Relaxed surfaces of AuAl9Ga2Ti4 (I4/mmm)

Miller indices refer to the conventional cell with roughly a = 8.0 Å, c = 7.8 Å. A slab's termination, or an adsorbate's site, needn't be the most stable one. Unless it was free, the lattice is the bulk crystal's, which may come from another functional.

A (111) slab (36 Al, 4 Au, 8 Ga and 16 Ti atoms), relaxed in RPBE:
64
Lattice="11.2975 0 0 5.5278 9.8528 0 0 0 21.8262" pbc="T T F"
Al 2.9 0.062 7.235
Ga 5.801 0.087 7.172
Al 1.473 2.499 7.235
Ga 2.914 5.017 7.172
Al 11.387 5.021 7.235
Al 9.95 7.474 7.235
Al 8.66 0.1 7.278
Al 7.156 2.532 7.264
Al 5.71 5.002 7.264
Al 8.551 5.008 7.259
Al 4.325 7.504 7.278
Au 0.137 0.08 7.385
Ti 4.301 2.519 7.456
Ti 9.952 2.643 7.622
Ti 7.175 7.386 7.622
Ti 12.757 7.47 7.59
Al 4.426 0.918 9.668
Al 10.053 0.907 9.699
Al 2.966 3.411 9.668
Au 5.752 3.369 9.69
Al 8.498 3.381 9.747
Ga 11.442 3.401 9.716
Al 7.106 5.758 9.747
Ti 9.91 5.804 9.732
Al 12.783 5.824 9.749
Al 5.71 8.324 9.699
Ga 8.564 8.315 9.716
Al 11.334 8.299 9.749
Al 14.186 8.307 9.718
Ti 7.275 0.835 9.866
Ti 1.607 0.941 9.894
Ti 4.288 5.936 9.866
Ti 15.581 9.124 11.932
Ti 12.9 4.129 11.96
Ti 9.913 9.231 11.96
Al 11.479 1.742 12.127
Al 3.002 1.758 12.109
Al 5.854 1.766 12.077
Ga 8.624 1.751 12.11
Al 4.405 4.241 12.077
Ti 7.278 4.262 12.095
Al 10.082 4.308 12.079
Ga 5.747 6.665 12.11
Al 8.69 6.685 12.079
Au 11.436 6.697 12.136
Al 7.135 9.158 12.127
Al 14.222 6.654 12.159
Al 12.762 9.148 12.159
Ti 4.431 2.595 14.236
Ti 10.014 2.679 14.205
Ti 7.236 7.422 14.205
Au 0.226 0.132 14.442
Ti 12.887 7.547 14.37
Al 3 0.112 14.548
Al 1.566 2.562 14.548
Al 8.76 0.15 14.591
Al 7.238 2.591 14.591
Al 5.801 5.045 14.591
Al 8.637 5.058 14.567
Al 11.478 5.063 14.562
Al 10.032 7.533 14.562
Al 4.417 7.567 14.591
Ga 5.86 0.126 14.654
Ga 2.977 5.049 14.654

A (111) slab with H added as an adsorbate (36 Al, 4 Au, 8 Ga, 1 H and 16 Ti atoms), relaxed in RPBE with the first 32 atoms held:
65
Lattice="11.2975 0 0 5.5278 9.8528 0 0 0 21.8262" pbc="T T F"
Ga 5.801 0.087 5.922
Ga 2.914 5.017 5.922
Al 2.9 0.062 5.985
Al 8.66 0.1 6.028
Al 1.473 2.499 5.985
Al 7.156 2.532 6.014
Al 5.71 5.002 6.014
Al 8.551 5.008 6.009
Al 11.387 5.021 5.985
Al 4.325 7.504 6.028
Al 9.95 7.474 5.985
Au 0.137 0.08 6.135
Ti 4.301 2.519 6.206
Ti 12.757 7.47 6.34
Ti 9.952 2.643 6.372
Ti 7.175 7.386 6.372
Al 4.426 0.918 8.418
Al 10.053 0.907 8.449
Al 2.966 3.411 8.418
Au 5.752 3.369 8.44
Al 5.71 8.324 8.449
Al 8.498 3.381 8.497
Ga 11.442 3.401 8.466
Al 7.106 5.758 8.497
Ti 9.91 5.804 8.482
Al 12.783 5.824 8.499
Ga 8.564 8.315 8.466
Al 11.334 8.299 8.499
Al 14.186 8.307 8.468
Ti 7.275 0.835 8.616
Ti 1.607 0.941 8.644
Ti 4.288 5.936 8.616
Ti 12.895 4.123 10.71
Ti 15.565 9.115 10.711
Ti 9.906 9.229 10.71
Al 5.848 1.765 10.827
Ga 8.619 1.768 10.836
Al 4.4 4.237 10.827
Al 10.078 4.307 10.827
Ga 5.759 6.652 10.836
Al 8.687 6.682 10.827
Al 11.473 1.738 10.877
Al 2.995 1.754 10.856
Ti 7.275 4.26 10.851
Al 14.214 6.644 10.914
Au 11.444 6.702 10.88
Al 12.749 9.146 10.914
Al 7.129 9.156 10.877
Ti 4.423 2.59 12.983
Ti 10 2.682 12.956
Ti 7.232 7.409 12.956
Au 0.184 0.108 13.185
Ti 12.896 7.552 13.159
Al 2.978 0.11 13.294
Al 8.737 0.213 13.26
Al 1.553 2.543 13.294
Al 7.222 2.6 13.343
Al 5.801 5.026 13.343
Al 8.635 5.056 13.325
Al 11.475 5.058 13.304
Al 4.461 7.515 13.26
Al 10.026 7.533 13.304
Ga 5.817 0.142 13.411
Ga 2.97 5.004 13.411
H 14.274 8.359 14.168

A (111) slab with H added as an adsorbate (36 Al, 4 Au, 8 Ga, 1 H and 16 Ti atoms), relaxed in RPBE with the first 32 atoms held:
65
Lattice="11.2975 0 0 5.5278 9.8528 0 0 0 21.8262" pbc="T T F"
Ga 5.801 0.087 5.922
Ga 2.914 5.017 5.922
Al 2.9 0.062 5.985
Al 8.66 0.1 6.028
Al 1.473 2.499 5.985
Al 7.156 2.532 6.014
Al 5.71 5.002 6.014
Al 8.551 5.008 6.009
Al 11.387 5.021 5.985
Al 4.325 7.504 6.028
Al 9.95 7.474 5.985
Au 0.137 0.08 6.135
Ti 4.301 2.519 6.206
Ti 12.757 7.47 6.34
Ti 9.952 2.643 6.372
Ti 7.175 7.386 6.372
Al 4.426 0.918 8.418
Al 10.053 0.907 8.449
Al 2.966 3.411 8.418
Au 5.752 3.369 8.44
Al 5.71 8.324 8.449
Al 8.498 3.381 8.497
Ga 11.442 3.401 8.466
Al 7.106 5.758 8.497
Ti 9.91 5.804 8.482
Al 12.783 5.824 8.499
Ga 8.564 8.315 8.466
Al 11.334 8.299 8.499
Al 14.186 8.307 8.468
Ti 7.275 0.835 8.616
Ti 1.607 0.941 8.644
Ti 4.288 5.936 8.616
Ti 12.888 4.133 10.706
Ti 15.586 9.119 10.685
Al 5.85 1.773 10.823
Al 4.399 4.228 10.834
Ti 7.269 4.265 10.849
Al 10.068 4.31 10.821
Al 8.688 6.689 10.827
Al 7.123 9.145 10.848
Ti 9.914 9.247 10.755
Ga 8.616 1.748 10.858
Al 11.464 1.745 10.864
Al 2.989 1.76 10.87
Al 14.226 6.648 10.905
Ga 5.745 6.658 10.858
Au 11.429 6.695 10.891
Al 12.779 9.127 10.876
Ti 10.003 2.689 12.945
Ti 4.416 2.546 13.021
Ti 7.234 7.422 12.955
Ti 12.906 7.542 13.115
Au 0.243 0.151 13.194
Al 2.934 0.086 13.261
Ga 5.999 0.078 13.306
Al 8.808 0.152 13.338
Al 1.51 2.609 13.26
Al 5.796 5.034 13.346
Al 8.634 5.058 13.318
Al 11.463 5.078 13.311
Al 10.028 7.543 13.313
Al 4.431 7.564 13.348
Al 7.242 2.591 13.356
Ga 2.981 5.036 13.416
H 3.915 1.166 14.249
